Relaxed structures from a DFT study of interstitial Cu at the 90° Shockley partial in Si (Fd-3m)

They can include metastable forms and reference structures, such as a clean host or a free molecule. Learned potentials proposed many of the starting structures, and made any amorphous part.

The defect in the dipole's cell (CuSi576, charge -1), relaxed in r2SCAN:
577
Lattice="18.8433 -18.9121 -0.0004 21.0148 18.9121 -0.0003 0 0 15.3992" pbc="T T T"
Si 16.464 -12.993 0.037
Si 23.087 -12.992 0.041
Si 18.676 -12.204 0.033
Si 25.258 -12.157 0.036
Si 11.934 -9.851 0.027
Si 7.475 -6.66 0.048
Si 9.705 -5.791 0.044
Si 30.641 3.425 0.008
Si 30.737 5.817 0.04
Si 32.975 6.663 0.041
Si 26.253 9.053 0.001
Si 28.493 9.852 0.03
Si 15.166 12.181 0.035
Si 21.754 12.211 0.036
Si 17.345 13.001 0.039
Si 23.97 12.997 0.045
Si 21.014 -16.152 0.092
Si 16.56 -15.355 0.072
Si 9.696 -3.375 0.065
Si 31.767 -2.876 0.109
Si 5.07 -2.749 0.103
Si 35.357 2.76 0.087
Si 8.65 2.899 0.126
Si 4.346 3.568 0.096
Si 17.252 15.351 0.088
Si 23.874 15.357 0.085
Si 19.427 16.166 0.088
Si 37.97 -0.385 0.164
Si 2.493 0.403 0.179
Si 35.716 0.409 0.217
Cu 31.798 1.44 0.165
Si 4.747 -0.392 0.252
Si 9.094 0.62 0.528
Si 31.145 -0.672 0.593
Si 11.36 0.63 1.424
Si 28.95 -0.646 1.579
Si 15.739 -0.396 1.694
Si 24.643 0.402 1.732
Si 26.389 -3.617 1.826
Si 13.146 -3.476 1.823
Si 19.894 -3.54 1.834
Si 28.588 -2.93 1.818
Si 15.445 -2.742 1.821
Si 22.128 -2.735 1.829
Si 22.39 -0.383 1.777
Si 17.999 0.396 1.761
Si 18.28 2.745 1.821
Si 24.946 2.745 1.843
Si 11.777 2.912 1.784
Si 20.515 3.55 1.836
Si 27.24 3.481 1.847
Si 13.99 3.6 1.804
Si 14.053 5.939 1.845
Si 21.941 -9.851 1.918
Si 15.301 -9.834 1.925
Si 28.521 -9.793 1.87
Si 17.53 -9.052 1.915
Si 24.135 -9.047 1.911
Si 30.735 -6.779 1.87
Si 17.559 -6.69 1.875
Si 24.147 -6.708 1.874
Si 13.083 -5.857 1.877
Si 19.79 -5.899 1.87
Si 26.347 -5.946 1.857
Si 20.627 5.909 1.872
Si 27.33 5.858 1.888
Si 16.258 6.709 1.868
Si 22.861 6.698 1.882
Si 9.688 6.803 1.862
Si 16.279 9.054 1.907
Si 22.897 9.062 1.918
Si 11.904 9.816 1.871
Si 25.129 9.845 1.93
Si 18.477 9.855 1.918
Si 17.701 -16.145 2.008
Si 19.896 -15.352 2.009
Si 13.111 -13.002 1.98
Si 19.789 -12.997 1.965
Si 15.335 -12.202 1.958
Si 21.984 -12.203 1.96
Si 10.814 -9.032 1.954
Si 10.826 -6.626 1.956
Si 32.911 -5.964 1.963
Si 6.319 -5.889 1.978
Si 32.849 -3.629 2.027
Si 6.247 -3.516 2.015
Si 34.987 -2.756 2.015
Si 8.467 -2.65 2.026
Si 5.444 2.769 2.032
Si 34.229 3.549 2.021
Si 7.571 3.663 2.039
Si 7.51 5.995 1.968
Si 29.593 6.618 1.958
Si 29.609 9.026 1.955
Si 18.442 12.209 1.959
Si 25.107 12.216 1.964
Si 20.64 13.004 1.966
Si 20.537 15.36 2.007
Si 22.736 16.151 2.017
Si 1.423 -0.399 2.098
Si 34.616 -0.41 2.139
Si 39.033 0.409 2.088
Si 32.028 2.708 2.091
Si 5.813 0.422 2.201
Si 8.091 -0.312 2.386
Si 32.341 0.297 2.366
Si 12.374 -0.305 3.418
Si 27.961 0.299 3.518
Si 25.692 -0.397 3.648
Si 14.665 0.407 3.594
Si 25.403 -2.747 3.745
Si 12.024 -2.647 3.739
Si 19.068 -0.399 3.697
Si 21.319 0.408 3.708
Si 14.995 2.751 3.721
Si 17.216 3.541 3.748
Si 10.776 3.761 3.734
Si 18.639 -9.844 3.846
Si 25.225 -9.825 3.84
Si 14.168 -9.053 3.845
Si 20.852 -9.05 3.839
Si 27.421 -9.048 3.798
Si 14.195 -6.672 3.806
Si 20.878 -6.692 3.801
Si 27.42 -6.729 3.784
Si 29.639 -6.047 3.786
Si 16.449 -5.904 3.796
Si 23.09 -5.89 3.795
Si 29.635 -3.743 3.754
Si 16.546 -3.541 3.753
Si 23.186 -3.533 3.762
Si 18.806 -2.751 3.755
Si 28.356 2.64 3.76
Si 21.594 2.759 3.762
Si 23.852 3.546 3.77
Si 17.322 5.899 3.788
Si 23.965 5.908 3.804
Si 10.781 6.067 3.775
Si 12.999 6.745 3.775
Si 19.537 6.7 3.801
Si 26.221 6.674 3.816
Si 13.002 9.065 3.796
Si 19.57 9.058 3.838
Si 15.197 9.844 3.836
Si 21.785 9.851 3.847
Si 21.013 -16.153 3.942
Si 16.574 -15.352 3.932
Si 16.463 -12.992 3.89
Si 23.086 -12.993 3.891
Si 18.676 -12.203 3.885
Si 25.258 -12.158 3.887
Si 11.927 -9.856 3.879
Si 7.476 -6.66 3.897
Si 9.706 -5.791 3.893
Si 9.697 -3.375 3.914
Si 30.691 3.362 3.922
Si 4.345 3.567 3.946
Si 30.713 5.783 3.893
Si 32.947 6.657 3.896
Si 26.253 9.054 3.852
Si 28.494 9.852 3.879
Si 15.164 12.18 3.882
Si 21.754 12.211 3.885
Si 17.34 13.007 3.887
Si 23.97 12.997 3.894
Si 17.24 15.36 3.935
Si 23.874 15.357 3.934
Si 19.419 16.164 3.937
Si 31.759 -2.857 3.959
Si 5.07 -2.749 3.952
Si 37.946 -0.39 4.011
Si 2.492 0.402 4.029
Si 35.379 2.761 3.953
Si 8.651 2.899 3.975
Si 4.748 -0.393 4.102
Si 35.682 0.398 4.054
Si 31.278 -0.58 4.356
Si 9.097 0.621 4.376
Si 29.035 -0.608 5.347
Si 11.362 0.631 5.272
Si 15.737 -0.395 5.546
Si 22.385 -0.386 5.634
Si 17.996 0.396 5.615
Si 24.638 0.404 5.589
Si 11.777 2.913 5.633
Si 28.521 -9.795 5.72
Si 30.735 -6.783 5.719
Si 17.555 -6.694 5.726
Si 24.16 -6.694 5.724
Si 13.083 -5.857 5.727
Si 19.786 -5.902 5.722
Si 26.364 -5.925 5.706
Si 26.422 -3.588 5.674
Si 13.146 -3.475 5.673
Si 19.89 -3.543 5.686
Si 28.634 -2.896 5.658
Si 15.445 -2.742 5.671
Si 22.123 -2.737 5.683
Si 18.276 2.746 5.673
Si 24.956 2.749 5.688
Si 20.511 3.55 5.689
Si 27.258 3.479 5.695
Si 13.99 3.6 5.654
Si 14.053 5.939 5.696
Si 20.627 5.909 5.722
Si 27.332 5.858 5.738
Si 16.258 6.709 5.717
Si 22.86 6.699 5.732
Si 9.689 6.801 5.712
Si 11.904 9.814 5.72
Si 13.092 -13.022 5.824
Si 19.792 -12.994 5.815
Si 15.32 -12.214 5.808
Si 21.988 -12.199 5.81
Si 15.294 -9.843 5.775
Si 21.947 -9.845 5.768
Si 17.524 -9.057 5.765
Si 10.813 -9.03 5.805
Si 24.142 -9.037 5.761
Si 10.826 -6.625 5.806
Si 32.912 -5.967 5.811
Si 6.32 -5.889 5.826
Si 7.512 5.994 5.817
Si 29.594 6.621 5.807
Si 29.609 9.027 5.805
Si 16.279 9.053 5.755
Si 22.897 9.062 5.768
Si 25.129 9.845 5.78
Si 18.476 9.857 5.766
Si 18.44 12.212 5.805
Si 25.108 12.216 5.813
Si 20.639 13.004 5.814
Si 17.709 -16.143 5.864
Si 19.903 -15.35 5.862
Si 32.845 -3.634 5.869
Si 6.249 -3.516 5.863
Si 34.982 -2.753 5.867
Si 8.469 -2.651 5.874
Si 1.419 -0.4 5.943
Si 39.024 0.408 5.931
Si 31.954 2.649 5.867
Si 5.447 2.769 5.879
Si 34.177 3.518 5.856
Si 7.573 3.663 5.887
Si 20.536 15.36 5.855
Si 22.735 16.151 5.865
Si 34.617 -0.404 6.011
Si 5.82 0.422 6.047
Si 8.096 -0.312 6.234
Si 32.328 0.311 6.212
Si 12.371 -0.304 7.269
Si 28.028 0.309 7.332
Si 14.662 0.407 7.444
Si 19.069 -0.398 7.549
Si 25.735 -0.393 7.482
Si 27.424 -9.045 7.647
Si 27.425 -6.725 7.633
Si 29.643 -6.044 7.634
Si 16.449 -5.903 7.646
Si 23.096 -5.886 7.644
Si 29.646 -3.74 7.603
Si 16.546 -3.54 7.603
Si 23.196 -3.529 7.609
Si 18.805 -2.751 7.607
Si 25.417 -2.738 7.591
Si 12.023 -2.647 7.589
Si 21.32 0.409 7.562
Si 28.389 2.653 7.608
Si 14.992 2.751 7.572
Si 21.597 2.76 7.611
Si 17.212 3.543 7.599
Si 23.859 3.547 7.616
Si 10.775 3.761 7.585
Si 17.32 5.9 7.638
Si 10.781 6.066 7.625
Si 12.999 6.746 7.626
Si 19.536 6.7 7.65
Si 13.001 9.066 7.647
Si 16.461 -12.992 7.738
Si 23.091 -12.99 7.74
Si 18.675 -12.203 7.733
Si 25.261 -12.155 7.736
Si 11.929 -9.854 7.728
Si 18.639 -9.843 7.695
Si 25.228 -9.821 7.69
Si 14.168 -9.052 7.695
Si 20.853 -9.049 7.688
Si 7.474 -6.658 7.746
Si 14.195 -6.67 7.656
Si 20.882 -6.69 7.651
Si 9.705 -5.79 7.743
Si 30.717 5.789 7.742
Si 23.966 5.909 7.654
Si 26.222 6.673 7.667
Si 32.949 6.659 7.744
Si 19.57 9.058 7.685
Si 26.253 9.054 7.701
Si 15.198 9.842 7.684
Si 21.785 9.851 7.696
Si 28.493 9.855 7.728
Si 15.166 12.177 7.729
Si 21.755 12.21 7.732
Si 17.342 13.006 7.735
Si 23.971 12.996 7.742
Si 21.024 -16.151 7.79
Si 16.561 -15.352 7.776
Si 9.696 -3.374 7.764
Si 31.776 -2.876 7.815
Si 5.073 -2.75 7.8
Si 35.362 2.756 7.791
Si 8.651 2.899 7.826
Si 30.727 3.373 7.759
Si 4.353 3.57 7.794
Si 17.242 15.359 7.782
Si 23.877 15.356 7.781
Si 19.422 16.163 7.786
Si 4.755 -0.393 7.944
Si 37.958 -0.39 7.862
Si 2.505 0.405 7.867
Si 35.697 0.4 7.913
Si 31.335 -0.597 8.219
Si 9.095 0.62 8.227
Si 11.36 0.631 9.124
Si 29.073 -0.603 9.185
Si 15.735 -0.395 9.396
Si 24.672 0.403 9.433
Si 26.434 -3.578 9.522
Si 13.145 -3.475 9.523
Si 19.897 -3.54 9.535
Si 28.65 -2.888 9.506
Si 15.443 -2.741 9.521
Si 22.132 -2.734 9.531
Si 22.408 -0.384 9.478
Si 17.994 0.397 9.464
Si 18.276 2.747 9.521
Si 24.965 2.749 9.534
Si 11.776 2.912 9.484
Si 27.267 3.478 9.54
Si 13.989 3.6 9.505
Si 20.511 3.551 9.536
Si 14.052 5.939 9.546
Si 15.296 -9.841 9.624
Si 21.951 -9.841 9.617
Si 28.522 -9.792 9.57
Si 17.527 -9.055 9.615
Si 24.146 -9.033 9.61
Si 30.737 -6.776 9.571
Si 17.558 -6.692 9.575
Si 24.166 -6.689 9.573
Si 13.082 -5.856 9.576
Si 19.79 -5.899 9.571
Si 26.371 -5.917 9.554
Si 20.627 5.91 9.571
Si 27.337 5.859 9.587
Si 16.257 6.71 9.568
Si 22.861 6.7 9.582
Si 9.689 6.804 9.562
Si 16.279 9.055 9.607
Si 22.896 9.063 9.618
Si 11.905 9.819 9.571
Si 25.129 9.845 9.63
Si 18.478 9.854 9.614
Si 17.715 -16.14 9.702
Si 19.908 -15.347 9.703
Si 13.097 -13.02 9.672
Si 19.797 -12.992 9.662
Si 15.324 -12.211 9.658
Si 21.992 -12.195 9.658
Si 10.813 -9.028 9.654
Si 10.826 -6.624 9.656
Si 32.918 -5.973 9.661
Si 6.319 -5.889 9.677
Si 32.861 -3.643 9.722
Si 6.247 -3.516 9.714
Si 34.995 -2.755 9.72
Si 8.467 -2.65 9.725
Si 31.965 2.652 9.714
Si 5.447 2.769 9.731
Si 34.187 3.521 9.706
Si 7.573 3.663 9.738
Si 7.512 5.995 9.668
Si 29.595 6.63 9.654
Si 29.608 9.032 9.653
Si 18.444 12.207 9.651
Si 25.107 12.216 9.664
Si 20.643 13.002 9.662
Si 20.543 15.357 9.701
Si 22.74 16.151 9.711
Si 1.444 -0.398 9.781
Si 39.064 0.416 9.761
Si 34.644 -0.405 9.867
Si 5.814 0.422 9.899
Si 8.092 -0.312 10.085
Si 32.36 0.319 10.076
Si 12.371 -0.304 11.119
Si 28.067 0.299 11.202
Si 25.762 -0.393 11.334
Si 14.662 0.407 11.294
Si 25.426 -2.735 11.441
Si 12.023 -2.647 11.439
Si 19.073 -0.399 11.394
Si 21.328 0.408 11.404
Si 14.993 2.751 11.422
Si 17.214 3.543 11.449
Si 10.775 3.761 11.435
Si 18.644 -9.839 11.544
Si 25.229 -9.82 11.54
Si 14.169 -9.05 11.544
Si 20.857 -9.045 11.537
Si 27.425 -9.041 11.497
Si 14.197 -6.669 11.505
Si 20.886 -6.687 11.5
Si 27.427 -6.72 11.484
Si 29.644 -6.035 11.486
Si 16.45 -5.903 11.495
Si 23.1 -5.882 11.493
Si 29.65 -3.728 11.46
Si 16.547 -3.54 11.452
Si 23.203 -3.526 11.458
Si 18.807 -2.75 11.454
Si 28.385 2.65 11.459
Si 21.597 2.76 11.455
Si 23.857 3.546 11.46
Si 17.321 5.9 11.488
Si 23.967 5.908 11.502
Si 10.781 6.067 11.475
Si 12.999 6.747 11.476
Si 19.536 6.701 11.5
Si 26.224 6.673 11.516
Si 13.002 9.068 11.497
Si 19.57 9.059 11.536
Si 15.198 9.846 11.538
Si 21.786 9.851 11.547
Si 21.017 -16.151 11.64
Si 16.581 -15.345 11.618
Si 16.471 -12.987 11.584
Si 23.089 -12.99 11.59
Si 18.683 -12.199 11.581
Si 25.26 -12.154 11.586
Si 11.93 -9.853 11.576
Si 7.474 -6.659 11.598
Si 9.705 -5.791 11.593
Si 9.695 -3.374 11.614
Si 35.39 2.766 11.631
Si 30.714 3.385 11.587
Si 4.348 3.569 11.644
Si 30.72 5.796 11.585
Si 32.953 6.662 11.591
Si 26.254 9.054 11.551
Si 28.493 9.854 11.578
Si 15.168 12.181 11.585
Si 21.755 12.211 11.584
Si 17.349 12.997 11.583
Si 23.971 12.997 11.593
Si 17.258 15.346 11.626
Si 23.875 15.357 11.633
Si 19.434 16.161 11.632
Si 31.785 -2.873 11.656
Si 5.071 -2.749 11.651
Si 38.014 -0.387 11.685
Si 2.497 0.404 11.724
Si 35.787 0.42 11.717
Si 8.65 2.899 11.676
Si 4.75 -0.392 11.799
Si 31.336 -0.593 12.059
Si 9.093 0.62 12.078
Si 11.359 0.63 12.974
Si 29.098 -0.577 13.096
Si 15.738 -0.395 13.243
Si 22.406 -0.386 13.323
Si 17.998 0.397 13.31
Si 24.669 0.396 13.277
Si 11.776 2.912 13.334
Si 28.523 -9.791 13.419
Si 30.738 -6.772 13.421
Si 17.559 -6.69 13.424
Si 24.167 -6.687 13.423
Si 13.084 -5.856 13.426
Si 19.79 -5.899 13.419
Si 26.372 -5.911 13.405
Si 26.439 -3.571 13.375
Si 13.146 -3.475 13.372
Si 19.896 -3.54 13.382
Si 28.654 -2.87 13.364
Si 15.445 -2.741 13.37
Si 22.13 -2.735 13.378
Si 18.279 2.746 13.37
Si 24.955 2.743 13.378
Si 27.247 3.475 13.382
Si 13.989 3.6 13.355
Si 20.515 3.551 13.385
Si 14.052 5.939 13.395
Si 20.627 5.91 13.421
Si 27.335 5.855 13.438
Si 16.257 6.709 13.418
Si 22.861 6.699 13.431
Si 9.689 6.804 13.411
Si 11.906 9.822 13.42
Si 13.114 -13.01 13.514
Si 19.794 -12.993 13.513
Si 15.335 -12.204 13.504
Si 21.99 -12.196 13.509
Si 15.301 -9.836 13.473
Si 21.951 -9.841 13.467
Si 17.53 -9.052 13.464
Si 10.815 -9.03 13.503
Si 24.146 -9.032 13.46
Si 10.827 -6.625 13.506
Si 32.917 -5.958 13.517
Si 6.319 -5.889 13.528
Si 32.011 2.674 13.491
Si 34.21 3.537 13.541
Si 7.511 5.995 13.517
Si 29.596 6.623 13.501
Si 29.609 9.029 13.504
Si 16.28 9.054 13.457
Si 22.896 9.062 13.468
Si 25.129 9.845 13.48
Si 18.478 9.855 13.466
Si 18.443 12.209 13.507
Si 25.106 12.216 13.514
Si 20.641 13.004 13.515
Si 17.708 -16.141 13.556
Si 19.903 -15.349 13.557
Si 32.864 -3.621 13.572
Si 6.247 -3.516 13.565
Si 35.017 -2.771 13.559
Si 8.467 -2.65 13.575
Si 1.429 -0.398 13.643
Si 39.041 0.412 13.63
Si 5.444 2.769 13.581
Si 7.571 3.663 13.588
Si 20.54 15.36 13.556
Si 22.738 16.152 13.565
Si 34.784 -0.415 13.652
Si 32.565 0.303 13.764
Si 5.812 0.422 13.751
Si 8.09 -0.312 13.936
Si 12.372 -0.305 14.969
Si 28.025 0.306 15.069
Si 14.664 0.406 15.143
Si 19.073 -0.398 15.242
Si 25.731 -0.393 15.194
Si 27.422 -9.046 15.346
Si 20.881 -6.691 15.349
Si 27.42 -6.726 15.333
Si 29.639 -6.044 15.337
Si 16.451 -5.901 15.344
Si 23.093 -5.887 15.343
Si 29.633 -3.739 15.313
Si 16.548 -3.539 15.301
Si 23.194 -3.53 15.307
Si 18.808 -2.75 15.303
Si 25.412 -2.738 15.292
Si 12.023 -2.647 15.289
Si 21.326 0.408 15.25
Si 28.339 2.664 15.313
Si 14.995 2.751 15.271
Si 21.599 2.759 15.307
Si 17.216 3.542 15.298
Si 23.861 3.544 15.312
Si 10.774 3.762 15.284
Si 17.322 5.899 15.338
Si 10.781 6.067 15.325
Si 12.999 6.747 15.325
Si 19.537 6.7 15.35
Si 13.001 9.068 15.346
Si 18.64 -9.844 15.394
Si 25.226 -9.823 15.389
Si 14.173 -9.049 15.394
Si 20.853 -9.049 15.387
Si 14.198 -6.668 15.355
Si 23.966 5.907 15.352
Si 26.222 6.672 15.364
Si 19.57 9.059 15.387
Si 15.197 9.845 15.386
Si 21.786 9.851 15.397
